Relaxed structures from a DFT study of gaseous SiI; name: iodosilylidyne radical

They can include metastable forms and fragments. An ion may have rearranged or come apart. Learned potentials proposed many of the starting structures.

The neutral form of SiI (1 I and 1 Si atoms, doublet), relaxed in ωB97X-D3(BJ):
2
pbc="F F F"
Si 0.169 -0.581 -1.047
I -0.169 0.581 1.047

The cation of SiI (1 I and 1 Si atoms, charge +1, singlet), relaxed in ωB97X-D3(BJ):
2
pbc="F F F"
Si 0.155 -0.533 -1.002
I -0.155 0.533 1.002

The anion of SiI (1 I and 1 Si atoms, charge -1, triplet), relaxed in ωB97X-D3(BJ):
2
pbc="F F F"
Si 0.164 -0.6 -1.142
I -0.164 0.6 1.142
